Relaxed structures: P63/mmc MoS2(0001) on P63/mmc YSF(0001)

7 cells of MoS2(0001) on 4 of YSF(0001), with [1-540] along [2-1-10]; the film is strained by −4.1% and −4.1% in the plane and +2.5% along its normal. The learned potential PET-MAD placed the film on the substrate, for up to three pairs of terminations. DFT then relaxed up to 6 Å on each side of the interface, with the rest of the substrate held and the rest of the film rigid, and the same atoms of each slab alone.

The interface (24 F, 28 Mo, 80 S and 24 Y atoms), relaxed in r2SCAN+rVV10:
156
Lattice="-4.0266 6.9743 0 -4.0266 -6.9743 0 0 0 64" pbc="T T F"
F -6.25 -1.019 7.095
F -4.237 2.468 7.095
F -2.257 -3.344 7.166
F -0.243 0.143 7.166
Y -6.278 1.291 7.469
Y -4.265 4.778 7.469
S -4 -2.343 10.038
S -1.987 1.145 10.038
S -6.051 1.169 9.979
S -4.038 4.656 9.979
Y -5.984 -3.523 11.412
Y -3.971 -0.036 11.412
Y -2.066 -3.457 11.495
Y -0.053 0.03 11.495
S -4.027 -4.65 12.897
S -6.04 -1.162 12.897
S -2.013 -1.162 12.897
S -4.027 2.325 12.897
Y -4.027 -4.65 15.632
F -2.013 -3.487 15.632
F -4.027 -2.325 15.632
Y -6.04 -1.162 15.632
Y -2.013 -1.162 15.632
F -4.027 0 15.632
F 0 0 15.632
F -6.04 1.162 15.632
F -2.013 1.162 15.632
Y -4.027 2.325 15.632
F -2.013 3.487 15.632
F -4.027 4.65 15.632
S -4.027 -4.65 18.367
S -6.04 -1.162 18.367
S -2.013 -1.162 18.367
S -4.027 2.325 18.367
Y -2.013 -3.487 19.809
Y -4.027 0 19.809
Y 0 0 19.809
Y -2.013 3.487 19.809
S -4.027 -2.325 21.251
S -6.04 1.162 21.251
S -2.013 1.162 21.251
S -4.027 4.65 21.251
F -4.027 -4.65 23.986
F -2.013 -3.487 23.986
Y -4.027 -2.325 23.986
F -6.04 -1.162 23.986
F -2.013 -1.162 23.986
F -4.027 0 23.986
F 0 0 23.986
Y -6.04 1.162 23.986
Y -2.013 1.162 23.986
F -4.027 2.325 23.986
F -2.013 3.487 23.986
Y -4.027 4.65 23.986
S -4.093 -2.288 26.746
S -5.975 1.117 26.702
S -2.077 1.196 26.747
S -3.961 4.611 26.699
Y -2.03 -3.482 28.049
Y -0.018 0.004 28.055
Y -6.02 -3.504 28.263
Y -4.002 -0.016 28.27
S -3.951 -4.697 29.586
S -1.932 -1.218 29.591
S -6.139 -1.107 29.676
S -4.13 2.382 29.66
Y -6.199 1.228 31.529
Y -4.145 4.698 31.527
F -7.745 -0.211 32.145
F -5.706 3.278 32.154
F -4.561 0.392 32.282
F -2.554 3.765 32.267
S -5.331 -3.817 34.901
S -2.469 -2.805 34.916
S -4.764 -0.839 34.908
S -1.896 0.171 34.891
S -7.052 1.179 34.888
S -4.186 2.165 34.902
S -3.625 5.143 34.897
Mo -3.612 -4.144 36.504
Mo -5.915 -2.161 36.498
Mo -3.04 -1.155 36.508
Mo -0.163 -0.16 36.484
Mo -5.333 0.831 36.497
Mo -2.46 1.831 36.496
Mo -4.768 3.82 36.506
S -5.34 -3.815 38.102
S -2.465 -2.817 38.109
S -4.769 -0.828 38.103
S -1.88 0.175 38.097
S -7.064 1.163 38.091
S -4.186 2.159 38.1
S -3.616 5.158 38.093
S -3.619 -4.144 41.256
S -5.92 -2.151 41.256
S -3.043 -1.155 41.256
S -0.167 -0.158 41.256
S -5.345 0.838 41.256
S -2.468 1.834 41.256
S -4.769 3.827 41.256
Mo -5.345 -3.812 42.853
Mo -2.469 -2.816 42.853
Mo -4.77 -0.823 42.853
Mo -1.893 0.173 42.853
Mo -7.071 1.169 42.853
Mo -4.194 2.166 42.853
Mo -3.619 5.155 42.853
S -3.618 -4.143 44.451
S -5.919 -2.15 44.451
S -3.043 -1.154 44.451
S -0.167 -0.157 44.451
S -5.344 0.839 44.451
S -2.468 1.835 44.451
S -4.769 3.828 44.451
S -5.364 -3.818 47.621
S -2.487 -2.821 47.621
S -4.788 -0.829 47.621
S -1.912 0.168 47.621
S -7.089 1.164 47.621
S -4.213 2.16 47.621
S -3.638 5.149 47.621
Mo -3.637 -4.15 49.217
Mo -5.938 -2.158 49.217
Mo -3.062 -1.161 49.217
Mo -0.185 -0.165 49.217
Mo -5.362 0.831 49.217
Mo -2.486 1.828 49.217
Mo -4.787 3.82 49.217
S -5.362 -3.818 50.814
S -2.486 -2.822 50.814
S -4.787 -0.829 50.814
S -1.911 0.167 50.814
S -7.088 1.164 50.814
S -4.212 2.16 50.814
S -3.637 5.149 50.814
S -3.646 -4.155 53.852
S -5.947 -2.162 53.852
S -3.071 -1.166 53.852
S -0.195 -0.17 53.852
S -5.372 0.827 53.852
S -2.496 1.823 53.852
S -4.797 3.816 53.852
Mo -5.372 -3.825 55.449
Mo -2.496 -2.828 55.449
Mo -4.797 -0.836 55.449
Mo -1.921 0.161 55.449
Mo -7.098 1.157 55.449
Mo -4.222 2.153 55.449
Mo -3.647 5.142 55.449
S -3.645 -4.155 57.048
S -5.946 -2.162 57.048
S -3.07 -1.166 57.048
S -0.194 -0.169 57.048
S -5.371 0.827 57.048
S -2.495 1.823 57.048
S -4.796 3.816 57.048

The strained slab of P63/mmc MoS2(0001) alone (28 Mo and 56 S atoms), relaxed in r2SCAN+rVV10:
84
Lattice="-4.0266 6.9743 0 -4.0266 -6.9743 0 0 0 35.84" pbc="T T F"
S -5.334 -3.814 6.908
S -2.458 -2.818 6.908
S -4.758 -0.825 6.908
S -1.882 0.172 6.908
S -7.059 1.168 6.908
S -4.184 2.164 6.908
S -3.608 5.153 6.908
Mo -3.609 -4.147 8.507
Mo -5.91 -2.154 8.506
Mo -3.034 -1.158 8.506
Mo -0.157 -0.162 8.506
Mo -5.335 0.835 8.506
Mo -2.459 1.831 8.506
Mo -4.759 3.824 8.506
S -5.335 -3.813 10.103
S -2.459 -2.817 10.103
S -4.759 -0.823 10.103
S -1.883 0.172 10.102
S -7.061 1.168 10.103
S -4.185 2.165 10.103
S -3.609 5.153 10.102
S -3.61 -4.155 13.141
S -5.911 -2.162 13.141
S -3.035 -1.166 13.141
S -0.159 -0.169 13.141
S -5.336 0.827 13.141
S -2.46 1.823 13.141
S -4.761 3.816 13.141
Mo -5.336 -3.823 14.738
Mo -2.46 -2.827 14.738
Mo -4.761 -0.834 14.738
Mo -1.885 0.162 14.738
Mo -7.062 1.158 14.738
Mo -4.186 2.155 14.738
Mo -3.611 5.144 14.738
S -3.61 -4.154 16.335
S -5.911 -2.161 16.335
S -3.035 -1.165 16.335
S -0.159 -0.168 16.335
S -5.336 0.828 16.335
S -2.459 1.824 16.335
S -4.76 3.817 16.335
S -5.355 -3.829 19.505
S -2.479 -2.832 19.505
S -4.78 -0.84 19.505
S -1.904 0.157 19.505
S -7.081 1.153 19.505
S -4.205 2.149 19.505
S -3.629 5.138 19.505
Mo -3.628 -4.161 21.101
Mo -5.929 -2.169 21.101
Mo -3.053 -1.172 21.101
Mo -0.177 -0.176 21.101
Mo -5.354 0.82 21.101
Mo -2.478 1.817 21.101
Mo -4.779 3.809 21.101
S -5.354 -3.829 22.698
S -2.478 -2.833 22.698
S -4.779 -0.84 22.698
S -1.902 0.156 22.698
S -7.079 1.153 22.698
S -4.203 2.149 22.698
S -3.628 5.138 22.698
S -3.638 -4.166 25.736
S -5.939 -2.174 25.736
S -3.062 -1.177 25.736
S -0.186 -0.181 25.736
S -5.363 0.815 25.736
S -2.487 1.812 25.736
S -4.788 3.804 25.736
Mo -5.364 -3.836 27.334
Mo -2.488 -2.839 27.334
Mo -4.789 -0.847 27.334
Mo -1.913 0.15 27.334
Mo -7.09 1.146 27.334
Mo -4.213 2.142 27.334
Mo -3.638 5.131 27.334
S -3.637 -4.166 28.932
S -5.938 -2.173 28.932
S -3.062 -1.177 28.932
S -0.185 -0.181 28.932
S -5.362 0.816 28.932
S -2.486 1.812 28.932
S -4.787 3.805 28.932
